Relaxed surfaces of Ba2LaInSe5 (Cmc21)

Miller indices refer to the conventional cell with roughly a = 4.3 Å, b = 19.0 Å, c = 13.3 Å. A slab's termination, or an adsorbate's site, needn't be the most stable one. Unless it was free, the lattice is the bulk crystal's, which may come from another functional.

A (010) slab (8 Ba, 4 In, 4 La and 20 Se atoms), relaxed in r2SCAN+rVV10:
36
Lattice="4.3703 0 0 0 13.3209 0 0 0 35.11" pbc="T T F"
Se 0 1.067 7.97
In 0 3.324 8.992
Se 2.185 4.892 9.001
Ba 2.185 0.066 10.144
Se 0 10.763 10.61
Ba 2.185 8.404 10.675
Se 0 2.41 11.614
Se 0 6.47 12.04
La 2.185 4.417 12.064
La 0 11.141 13.514
Se 2.185 13.108 13.552
Se 2.185 9.083 14.083
Se 2.185 4.273 14.983
Ba 0 1.791 15.088
Ba 0 6.678 15.391
In 2.185 10.091 16.646
Se 0 11.566 16.654
Se 2.185 1.116 17.445
Se 2.185 7.777 17.665
In 2.185 3.431 18.464
Se 0 4.905 18.456
Ba 0 0.017 19.719
Ba 0 8.452 20.022
Se 2.185 10.933 20.127
Se 2.185 2.423 21.026
La 0 4.48 21.595
Se 2.185 6.448 21.558
La 2.185 11.078 23.046
Se 0 13.13 23.07
Se 0 9.07 23.496
Ba 2.185 1.743 24.435
Se 0 4.103 24.5
Ba 2.185 6.727 24.966
In 0 9.985 26.118
Se 2.185 11.553 26.109
Se 0 7.727 27.14

A (010) slab (8 Ba, 4 In, 4 La and 20 Se atoms), relaxed in r2SCAN+rVV10 with the first 16 atoms held:
36
Lattice="4.3703 0 0 0 13.3209 0 0 0 33.3835" pbc="T T F"
Se 0 4.866 12.783
In 2.185 3.384 12.876
Ba 0 13.315 14.107
Ba 0 8.445 14.373
Se 2.185 10.91 14.56
Se 2.185 2.403 15.406
La 0 4.466 15.936
Se 2.185 6.455 15.913
La 2.185 11.127 17.448
Se 0 13.115 17.471
Se 0 9.064 17.978
Se 0 4.249 18.824
Ba 2.185 1.784 19.01
Ba 2.185 6.654 19.277
In 0 10.045 20.508
Se 2.185 11.527 20.6
Se 2.185 13.113 7.875
La 0 11.229 8.085
Se 2.185 9.101 8.349
Se 2.185 4.288 9.336
Ba 0 1.97 9.492
Ba 0 6.5 9.777
In 2.185 9.961 10.911
Se 0 11.476 11.041
Se 2.185 1.071 11.821
Se 2.185 7.718 12.03
Se 0 1.058 21.354
Se 0 7.731 21.562
Se 2.185 4.816 22.342
In 0 3.301 22.473
Ba 2.185 13.16 23.607
Ba 2.185 8.631 23.891
Se 0 10.948 24.047
Se 0 2.441 25.035
La 2.185 4.568 25.299
Se 0 6.453 25.508

A (113) slab (16 Ba, 8 In, 8 La and 40 Se atoms), relaxed in r2SCAN+rVV10 with the first 33 atoms held:
72
Lattice="9.7944 0 0 2.9251 18.4605 0 0 0 28.0117" pbc="T T F"
Ba 1.159 6.329 11.983
Se 1.937 2.915 12.061
Se 2.088 9.469 12.184
In 8.373 10.649 12.203
Ba 2.393 12.751 12.323
La 4.892 18.33 12.255
Se 8.227 4.419 12.392
Se 4.381 15.424 12.411
La 4.903 8.867 12.498
Se 5.907 11.748 12.475
Se 4.438 5.953 12.662
Se 7.976 8.091 12.729
Ba 7.661 14.761 12.815
Se 7.707 18.041 12.87
Ba 5.451 2.805 13.069
Se 9.412 12.141 13.964
In 11.216 18.109 14.048
Se 10.638 15.579 14.544
Ba 9.978 3.38 15.057
Se 3.888 18.426 15.135
Se 1.113 6.52 15.258
In 7.398 7.7 15.277
La 3.917 15.381 15.329
Ba 11.213 9.802 15.397
Se 7.252 1.47 15.466
Se 4.932 8.799 15.549
Se 3.406 12.475 15.485
La 3.928 5.917 15.572
Se 3.463 3.004 15.736
Se 7.001 5.142 15.803
Ba 6.686 11.811 15.889
Se 6.731 15.092 15.944
Ba 7.401 18.316 16.144
Se 9.708 2.905 8.348
In 10.293 5.373 8.406
Se 2.956 5.804 8.819
Se 9.064 7.411 8.986
Ba 2.119 9.31 9.046
Se 3.111 12.469 8.989
Se 6.946 14.572 9.159
La 2.935 2.791 9.322
Se 5.473 18.363 9.286
Ba 3.71 15.651 9.368
Se 5.293 8.93 9.524
Se 8.897 10.942 9.532
La 5.822 11.742 9.544
In 9.225 13.462 9.505
Se 5.74 2.619 9.705
Ba 8.625 17.865 9.893
Ba 6.37 5.836 10.081
Se 10.517 15.204 10.697
In 9.221 2.581 10.971
Se 8.732 0.045 11.331
Se 8.43 9.211 16.994
In 10.249 15.12 17.245
Se 9.67 12.679 17.514
Se 2.992 15.449 18.147
Se 10.066 3.512 18.242
Ba 8.965 0.464 18.265
La 2.795 12.352 18.35
In 6.49 4.777 18.534
Se 3.889 5.812 18.53
Ba 10.3 6.778 18.484
Se 2.365 9.523 18.47
Se 9.145 16.979 18.528
La 3.078 2.846 18.623
Se 2.468 0.01 18.715
Se 6.059 2.295 18.831
Ba 5.511 8.803 18.888
Se 5.608 12.135 18.962
Ba 6.342 15.349 19.068
Se 7.516 6.512 20.025
